Relaxed point defects in Sr3W2O9 (C2/c)

Each is one defect in a periodic cell, named by the atoms that it adds and removes. Nearby atoms may have rearranged, and its site needn't be the most stable one. Unless it was free, the lattice is the bulk crystal's, which may come from another functional.

One interstitial Ag atom (AgO54Sr18W12), relaxed in r2SCAN with the lattice free:
85
Lattice="9.7176 -0.0674 0.4415 -4.802 -8.3144 0.4333 -6.9821 -15.5841 -13.2261" pbc="T T T"
O -8.028 -18.997 -11.893
O -3.257 -16.29 -11.896
Sr -5.545 -18.099 -11.65
Sr -0.832 -15.265 -11.701
O -3.184 -21.886 -11.488
O -5.733 -15.335 -11.453
Sr -0.795 -20.704 -11.264
O -8.403 -21.931 -11.156
O -5.641 -20.844 -11.123
O -3.423 -19.246 -11.112
O -0.8 -18.088 -11.097
O 1.305 -16.389 -11.09
W -4.064 -15.116 -10.726
W -4.035 -20.738 -10.3
W 0.812 -17.946 -10.289
O -7.204 -17.863 -9.566
O -2.377 -15.117 -9.604
O 2.497 -12.428 -9.562
Sr -2.493 -12.284 -9.601
O -9.534 -19.471 -9.526
O -4.682 -16.768 -9.494
O 0.141 -14 -9.524
O -4.933 -13.941 -9.322
Sr -2.45 -17.868 -9.157
Sr 2.385 -15.113 -9.09
O -4.896 -19.512 -8.933
O -0.078 -16.74 -8.891
W -5.707 -17.758 -8.083
W -0.886 -15.017 -8.082
W 3.947 -12.268 -8.081
O -1.987 -10.583 -7.581
O -6.42 -16.199 -7.457
O -1.598 -13.437 -7.501
O -4.279 -12.205 -7.485
O 3.238 -10.693 -7.486
O 0.566 -9.506 -7.459
O -1.995 -16.117 -7.148
O 2.887 -13.382 -7.103
O 0.588 -15.024 -7.026
Sr 0.6 -12.082 -6.956
Sr 5.473 -9.354 -6.984
Sr -4.237 -14.807 -6.947
Sr -2.722 -11.848 -5.457
Sr 2.114 -9.123 -5.466
O -2.71 -8.906 -5.387
O -5.01 -10.548 -5.31
O -0.128 -7.814 -5.265
Sr 2.122 -14.644 -4.988
O -2.688 -14.425 -4.954
O 4.298 -7.731 -4.956
O -5.36 -13.237 -4.927
O 2.156 -11.726 -4.928
O -0.525 -10.493 -4.912
O -0.136 -13.347 -4.832
W -1.237 -8.913 -4.331
W 3.584 -6.172 -4.33
W 3.649 -11.729 -3.891
O -2.044 -7.191 -3.522
O 2.774 -4.418 -3.48
Sr -4.508 -8.817 -3.322
Sr 0.327 -6.063 -3.256
O 2.811 -9.989 -3.091
O -4.62 -11.502 -2.851
O -2.264 -9.93 -2.889
O 2.56 -7.163 -2.919
O 7.411 -4.46 -2.887
Sr 0.371 -11.646 -2.812
O 0.254 -8.814 -2.809
O 5.082 -6.067 -2.847
W -2.935 -5.984 -2.124
W 1.913 -3.192 -2.113
W 1.941 -8.814 -1.687
O -3.427 -7.541 -1.323
O -1.322 -5.842 -1.316
O 1.301 -4.684 -1.3
O 3.519 -3.086 -1.289
O 6.281 -1.999 -1.257
Sr -1.328 -3.226 -1.149
O 3.611 -8.595 -0.96
O 1.062 -2.044 -0.925
Sr 3.423 -5.831 -0.763
Sr -1.291 -8.665 -0.712
O 1.135 -7.64 -0.517
O 5.905 -4.934 -0.52
Ag 4.888 -8.364 0.844
